Relaxed point defects in Mg4Te3S (Pmm2)

Each is one defect in a periodic cell, named by the atoms that it adds and removes. Nearby atoms may have rearranged, and its site needn't be the most stable one. Unless it was free, the lattice is the bulk crystal's, which may come from another functional.

One interstitial Cl atom (ClMg32S8Te24), relaxed in r2SCAN+rVV10 with the lattice free:
65
Lattice="-8.7549 -8.9236 -0.0043 -8.7549 8.9236 0.0043 26.2646 -0.006 -12.5152" pbc="T T T"
Mg 21.906 0.036 -12.497
Mg 13.151 -4.455 -12.204
Mg 17.575 -4.48 -12.208
Mg 17.483 4.444 -12.204
Mg 13.151 4.406 -12.118
S 10.933 -4.478 -10.984
S 15.37 -4.478 -10.984
Te 10.939 0.011 -10.953
Te 15.364 0.011 -10.953
S 10.964 4.417 -10.872
S 15.339 4.417 -10.872
Te 6.603 0.006 -10.819
Te 19.7 0.006 -10.819
Mg 10.912 -2.439 -9.589
Mg 15.391 -2.439 -9.589
Mg 10.964 -6.443 -9.484
Mg 6.588 -2.47 -9.467
Mg 10.989 2.39 -9.452
Mg 15.314 2.39 -9.452
Mg 6.585 2.48 -9.48
Mg 10.96 6.454 -9.463
Te 13.151 -2.37 -8.05
Te 8.772 -6.564 -7.813
Te 4.397 -2.397 -7.777
Te 8.79 -2.372 -7.785
Te 4.397 2.376 -7.772
Te 8.776 2.36 -7.809
Te 8.758 6.551 -7.781
Te 13.151 2.226 -7.711
Mg 0.06 0.01 -6.383
Mg 4.397 -0.012 -6.378
Mg 8.733 0.01 -6.383
Mg 4.397 8.728 -6.211
Mg 4.397 -4.518 -5.961
Mg 4.397 4.533 -5.953
Mg 0.07 -4.497 -5.948
Mg -0.032 4.427 -5.943
S -2.039 -4.585 -4.685
S 2.238 -4.434 -4.67
Cl -4.358 -2.324 -4.685
S 2.077 4.339 -4.681
S -2.199 4.489 -4.665
Te 2.231 -0.036 -4.632
Te 6.562 -0.036 -4.632
Te -6.694 0.138 -4.59
Te -2.023 0.138 -4.59
Mg -6.413 -2.475 -3.287
Mg -2.304 -2.475 -3.287
Mg -2.129 -6.525 -3.231
Mg 2.183 -2.449 -3.205
Mg 2.168 2.398 -3.226
Mg -6.564 2.516 -3.191
Mg -2.152 2.516 -3.191
Mg -2.144 6.475 -3.201
Te -8.659 -2.385 -1.552
Te -0.058 -2.385 -1.552
Te -4.358 -6.54 -1.55
Te -8.736 2.34 -1.482
Te 0.019 2.34 -1.482
Te -4.358 2.358 -1.499
Te -4.358 6.571 -1.519
Te -4.358 -2.35 -1.274
Mg -13.113 0.022 -0.116
Mg -8.678 -0.036 -0.103
Mg -0.039 -0.036 -0.103
